Relaxed surfaces of Ba2MnWO6 (Fm-3m)

Miller indices refer to the conventional cell with roughly a = 8.3 Å. A slab's termination, or an adsorbate's site, needn't be the most stable one. Unless it was free, the lattice is the bulk crystal's, which may come from another functional.

A (110) slab with N2 added as an adsorbate (12 Ba, 6 Mn, 2 N, 36 O and 6 W atoms), relaxed in r2SCAN with the first 36 atoms held:
62
Lattice="10.0459 0 0 -3.3492 9.4721 0 0 0 24.3282" pbc="T T F"
O 5.878 1.212 6.754
O 7.517 3.524 6.754
O -0.82 5.948 6.754
O 0.819 8.26 6.754
W 6.697 2.368 7.849
W 0 7.104 7.849
Ba 3.508 1.071 8.048
O 8.346 1.201 8.028
O 5.049 3.535 8.028
Ba -0.16 3.665 8.048
Ba 6.856 5.807 8.048
O 1.648 5.937 8.028
O -1.649 8.271 8.028
Ba 3.189 8.401 8.048
Mn 0 0 8.279
Mn 3.348 4.736 8.279
O 5.907 1.25 9.399
O 7.488 3.486 9.399
O -0.791 5.986 9.399
O 0.79 8.222 9.399
O 0.901 1.275 9.526
O 2.448 3.461 9.526
O 4.249 6.011 9.526
O 5.796 8.197 9.526
Mn 5.023 0 10.914
O 3.234 1.264 10.914
Ba 8.233 1.282 10.914
W 1.674 2.368 10.914
O 0.114 3.472 10.914
Ba 5.161 3.454 10.914
Mn -1.675 4.736 10.914
Ba 1.535 6.018 10.914
O 6.582 6 10.914
W 5.022 7.104 10.914
Ba -1.536 8.19 10.914
O 3.463 8.208 10.914
O 0.901 1.274 12.297
O 2.446 3.46 12.315
O 4.245 6.003 12.308
O 5.79 8.191 12.302
O 5.916 1.238 12.425
O 7.503 3.479 12.425
O -0.804 5.99 12.425
O 0.776 8.236 12.424
Mn 3.355 4.741 13.546
Mn 6.696 9.471 13.555
Ba 3.497 1.056 13.774
O 8.355 1.192 13.794
O 5.081 3.522 13.782
Ba -0.17 3.65 13.774
Ba 6.87 5.816 13.777
O 1.626 5.967 13.781
O -1.663 8.274 13.794
Ba 3.192 8.416 13.777
W 6.693 2.371 13.975
W 0.005 7.101 13.975
O 5.882 1.209 15.073
O 7.528 3.517 15.073
O -0.822 5.95 15.073
O 0.805 8.27 15.073
N 2.959 4.196 15.852
N 2.399 3.421 16.396

A (110) slab with N2 added as an adsorbate (12 Ba, 6 Mn, 2 N, 36 O and 6 W atoms, net moment 2 μB), relaxed in r2SCAN with the first 36 atoms held:
62
Lattice="10.0459 0 0 -3.3492 9.4721 0 0 0 24.3282" pbc="T T F"
O 5.878 1.212 6.754
O 7.517 3.524 6.754
O -0.82 5.948 6.754
O 0.819 8.26 6.754
W 6.697 2.368 7.849
W 0 7.104 7.849
Ba 3.508 1.071 8.048
O 8.346 1.201 8.028
O 5.049 3.535 8.028
Ba -0.16 3.665 8.048
Ba 6.856 5.807 8.048
O 1.648 5.937 8.028
O -1.649 8.271 8.028
Ba 3.189 8.401 8.048
Mn 0 0 8.279
Mn 3.348 4.736 8.279
O 5.907 1.25 9.399
O 7.488 3.486 9.399
O -0.791 5.986 9.399
O 0.79 8.222 9.399
O 0.901 1.275 9.526
O 2.448 3.461 9.526
O 4.249 6.011 9.526
O 5.796 8.197 9.526
Mn 5.023 0 10.914
O 3.234 1.264 10.914
Ba 8.233 1.282 10.914
W 1.674 2.368 10.914
O 0.114 3.472 10.914
Ba 5.161 3.454 10.914
Mn -1.675 4.736 10.914
Ba 1.535 6.018 10.914
O 6.582 6 10.914
W 5.022 7.104 10.914
Ba -1.536 8.19 10.914
O 3.463 8.208 10.914
O 0.882 1.246 12.3
O 2.436 3.452 12.268
O 4.223 5.982 12.287
O 5.785 8.185 12.328
O 5.939 1.269 12.445
O 7.501 3.457 12.433
O -0.784 6.017 12.44
O 0.763 8.23 12.428
Mn -3.341 9.467 13.538
Mn 3.394 4.806 13.612
O 4.965 3.705 13.664
O 1.817 5.932 13.666
Ba 3.558 1.268 13.805
Ba 0.015 3.775 13.804
Ba 6.785 5.72 13.797
Ba 3.136 8.298 13.796
O 8.385 1.173 13.88
O -1.678 8.289 13.871
W 6.871 2.286 13.958
W -0.117 7.229 13.956
O 7.502 3.554 15.049
O 0.852 8.26 15.049
O 5.844 1.317 15.055
O -0.706 5.947 15.054
N 2.827 4.006 15.205
N 2.439 3.451 16.117

A (110) slab with N2 added as an adsorbate (12 Ba, 6 Mn, 2 N, 36 O and 6 W atoms), relaxed in r2SCAN with the first 36 atoms held:
62
Lattice="10.0459 0 0 -3.3492 9.4721 0 0 0 24.3282" pbc="T T F"
O 5.878 1.212 6.754
O 7.517 3.524 6.754
O -0.82 5.948 6.754
O 0.819 8.26 6.754
W 6.697 2.368 7.849
W 0 7.104 7.849
Ba 3.508 1.071 8.048
O 8.346 1.201 8.028
O 5.049 3.535 8.028
Ba -0.16 3.665 8.048
Ba 6.856 5.807 8.048
O 1.648 5.937 8.028
O -1.649 8.271 8.028
Ba 3.189 8.401 8.048
Mn 0 0 8.279
Mn 3.348 4.736 8.279
O 5.907 1.25 9.399
O 7.488 3.486 9.399
O -0.791 5.986 9.399
O 0.79 8.222 9.399
O 0.901 1.275 9.526
O 2.448 3.461 9.526
O 4.249 6.011 9.526
O 5.796 8.197 9.526
Mn 5.023 0 10.914
O 3.234 1.264 10.914
Ba 8.233 1.282 10.914
W 1.674 2.368 10.914
O 0.114 3.472 10.914
Ba 5.161 3.454 10.914
Mn -1.675 4.736 10.914
Ba 1.535 6.018 10.914
O 6.582 6 10.914
W 5.022 7.104 10.914
Ba -1.536 8.19 10.914
O 3.463 8.208 10.914
O 7.627 3.595 12.223
O -0.932 5.879 12.223
O 0.907 1.275 12.287
O 2.458 3.462 12.313
O 4.227 5.991 12.268
O 5.782 8.187 12.302
O 6.001 1.178 12.42
O 0.696 8.287 12.42
Mn 6.696 9.47 13.535
O 5.22 3.386 13.642
Mn 3.355 4.743 13.575
O 1.458 6.061 13.638
O 8.382 1.173 13.735
O -1.687 8.299 13.732
Ba 3.49 1.145 13.792
Ba -0.12 3.713 13.775
Ba 6.778 5.757 13.798
Ba 3.22 8.284 13.822
W 6.718 2.255 13.979
W -0.034 7.197 13.974
O 7.591 3.483 14.955
O -0.915 5.979 14.954
O 5.944 1.162 15.13
O 0.746 8.285 15.127
N 3.879 5.529 15.387
N 3.238 4.574 15.62

A (110) slab (12 Ba, 6 Mn, 36 O and 6 W atoms), relaxed in r2SCAN with the first 36 atoms held:
60
Lattice="10.0459 0 0 -3.3492 9.4721 0 0 0 24.3282" pbc="T T F"
O 5.878 1.212 6.754
O 7.517 3.524 6.754
O -0.82 5.948 6.754
O 0.819 8.26 6.754
W 6.697 2.368 7.849
W 0 7.104 7.849
Ba 3.508 1.071 8.048
O 8.346 1.201 8.028
O 5.049 3.535 8.028
Ba -0.16 3.665 8.048
Ba 6.856 5.807 8.048
O 1.648 5.937 8.028
O -1.649 8.271 8.028
Ba 3.189 8.401 8.048
Mn 0 0 8.279
Mn 3.348 4.736 8.279
O 5.907 1.25 9.399
O 7.488 3.486 9.399
O -0.791 5.986 9.399
O 0.79 8.222 9.399
O 0.901 1.275 9.526
O 2.448 3.461 9.526
O 4.249 6.011 9.526
O 5.796 8.197 9.526
Mn 5.023 0 10.914
O 3.234 1.264 10.914
Ba 8.233 1.282 10.914
W 1.674 2.368 10.914
O 0.114 3.472 10.914
Ba 5.161 3.454 10.914
Mn -1.675 4.736 10.914
Ba 1.535 6.018 10.914
O 6.582 6 10.914
W 5.022 7.104 10.914
Ba -1.536 8.19 10.914
O 3.463 8.208 10.914
O 0.9 1.272 12.301
O 2.445 3.46 12.302
O 4.247 6.007 12.298
O 5.792 8.193 12.307
O 5.905 1.247 12.429
O 7.485 3.486 12.428
O -0.791 5.982 12.429
O 0.789 8.221 12.428
Mn 6.695 9.469 13.549
Mn 3.347 4.734 13.552
Ba 3.506 1.067 13.78
O 8.344 1.202 13.799
O 5.046 3.532 13.798
Ba -0.162 3.661 13.78
Ba 6.855 5.805 13.78
O 1.648 5.936 13.798
O -1.65 8.267 13.799
Ba 3.187 8.4 13.78
W 6.693 2.368 13.978
W 0 7.099 13.978
O 5.877 1.211 15.075
O 7.512 3.526 15.072
O -0.818 5.945 15.076
O 0.82 8.258 15.071
